Relaxed surfaces of VAl3 (I4/mmm)

Miller indices refer to the conventional cell with roughly a = 3.7 Å, c = 8.2 Å. A slab's termination, or an adsorbate's site, needn't be the most stable one. Unless it was free, the lattice is the bulk crystal's, which may come from another functional.

A (112) slab (12 Al and 4 V atoms), relaxed in RPBE:
16
Lattice="4.9697 0 0 0 5.3678 0 0 0 21.3366" pbc="T T F"
Al 1.466 0 7.089
Al 3.956 1.387 7.232
Al 3.956 3.981 7.232
V 1.39 2.684 7.416
V 4.959 0 9.501
Al 2.46 1.335 9.508
Al 2.46 4.033 9.508
Al 4.923 2.684 9.58
Al 3.567 0 11.756
Al 1.06 1.349 11.829
V 3.53 2.684 11.835
Al 1.06 4.019 11.829
V 2.131 0 13.921
Al 4.533 1.297 14.105
Al 4.533 4.071 14.105
Al 2.055 2.684 14.247

A (112) slab with H added as an adsorbate (24 Al, 1 H and 8 V atoms), relaxed in RPBE with the first 16 atoms held:
33
Lattice="4.9697 5.3678 0 -4.9697 5.3678 0 0 0 21.3366" pbc="T T F"
Al -3.504 5.368 5.839
Al 1.466 5.368 5.839
Al -1.013 1.387 5.982
Al -1.013 3.981 5.982
Al -1.013 6.755 5.982
Al -1.013 9.348 5.982
V 1.39 2.684 6.166
V 1.39 8.052 6.166
Al -0.046 2.684 8.33
Al -2.51 4.033 8.258
Al 2.46 4.033 8.258
V -0.01 5.368 8.251
V 4.959 5.368 8.251
Al -2.51 6.703 8.258
Al 2.46 6.703 8.258
Al -0.046 8.052 8.33
Al 1.077 1.35 10.55
Al -1.404 5.367 10.507
Al 3.552 5.366 10.508
V -1.44 2.67 10.618
Al 1.052 4.019 10.58
Al 1.054 6.72 10.578
V -1.439 8.06 10.587
Al 1.045 9.397 10.568
V -2.849 5.378 12.663
V 2.153 5.421 12.702
Al -0.368 1.3 12.795
Al -0.456 6.669 12.849
Al -0.441 4.07 12.863
Al -0.438 9.441 12.879
Al 2.071 2.712 13.014
Al 1.993 8.077 12.963
H 2.868 6.604 13.865

A (112) slab with H added as an adsorbate (24 Al, 1 H and 8 V atoms), relaxed in RPBE with the first 16 atoms held:
33
Lattice="4.9697 5.3678 0 -4.9697 5.3678 0 0 0 21.3366" pbc="T T F"
Al -3.504 5.368 5.839
Al 1.466 5.368 5.839
Al -1.013 1.387 5.982
Al -1.013 3.981 5.982
Al -1.013 6.755 5.982
Al -1.013 9.348 5.982
V 1.39 2.684 6.166
V 1.39 8.052 6.166
Al -0.046 2.684 8.33
Al -2.51 4.033 8.258
Al 2.46 4.033 8.258
V -0.01 5.368 8.251
V 4.959 5.368 8.251
Al -2.51 6.703 8.258
Al 2.46 6.703 8.258
Al -0.046 8.052 8.33
Al -1.414 5.368 10.504
Al 3.567 5.368 10.515
Al 1.051 1.353 10.581
V -1.443 2.694 10.605
Al 1.062 4.024 10.555
Al 1.062 6.712 10.555
V -1.443 8.041 10.605
Al 1.051 9.382 10.581
V -2.827 5.368 12.686
V 2.092 5.368 12.658
Al -0.411 4.055 12.827
Al -0.411 6.681 12.827
Al -0.45 1.293 12.866
Al -0.45 9.443 12.866
Al 2.029 2.69 12.999
Al 2.029 8.046 12.999
H -1.494 5.368 13.857

A (112) slab with Cl added as an adsorbate (24 Al, 1 Cl and 8 V atoms), relaxed in RPBE with the first 16 atoms held:
33
Lattice="4.9697 5.3678 0 -4.9697 5.3678 0 0 0 21.3366" pbc="T T F"
Al -3.504 5.368 5.839
Al 1.466 5.368 5.839
Al -1.013 1.387 5.982
Al -1.013 3.981 5.982
Al -1.013 6.755 5.982
Al -1.013 9.348 5.982
V 1.39 2.684 6.166
V 1.39 8.052 6.166
Al -0.046 2.684 8.33
Al -2.51 4.033 8.258
Al 2.46 4.033 8.258
V -0.01 5.368 8.251
V 4.959 5.368 8.251
Al -2.51 6.703 8.258
Al 2.46 6.703 8.258
Al -0.046 8.052 8.33
Al -1.423 5.375 10.523
Al 3.57 5.376 10.501
Al 1.081 6.723 10.537
Al 1.055 1.359 10.594
V -1.444 2.704 10.568
Al 1.044 4.037 10.563
Al 1.054 9.387 10.579
V -1.44 8.042 10.662
V 2.119 5.404 12.649
V -2.833 5.391 12.737
Al -0.47 1.336 12.832
Al -0.315 6.689 12.792
Al -0.416 9.472 12.848
Al -0.422 4.073 12.862
Al 1.991 2.75 12.99
Al 2.085 8.094 13.032
Cl -2.163 6.662 14.807

A (112) slab with Cl added as an adsorbate (24 Al, 1 Cl and 8 V atoms), relaxed in RPBE with the first 16 atoms held:
33
Lattice="4.9697 5.3678 0 -4.9697 5.3678 0 0 0 21.3366" pbc="T T F"
Al -3.504 5.368 5.839
Al 1.466 5.368 5.839
Al -1.013 1.387 5.982
Al -1.013 3.981 5.982
Al -1.013 6.755 5.982
Al -1.013 9.348 5.982
V 1.39 2.684 6.166
V 1.39 8.052 6.166
Al -0.046 2.684 8.33
Al -2.51 4.033 8.258
Al 2.46 4.033 8.258
V -0.01 5.368 8.251
V 4.959 5.368 8.251
Al -2.51 6.703 8.258
Al 2.46 6.703 8.258
Al -0.046 8.052 8.33
Al 1.056 1.341 10.548
Al -1.411 5.368 10.494
Al 3.538 5.368 10.525
Al 1.056 9.395 10.548
V -1.447 2.67 10.586
Al 1.044 4.012 10.593
Al 1.044 6.723 10.593
V -1.447 8.066 10.586
V -2.847 5.368 12.647
Al -0.38 1.309 12.815
Al -0.38 9.426 12.815
Al -0.483 4.06 12.853
V 2.149 5.368 12.896
Al -0.483 6.676 12.853
Al 2.03 2.649 12.953
Al 2.03 8.087 12.953
Cl 2.152 5.368 15.159
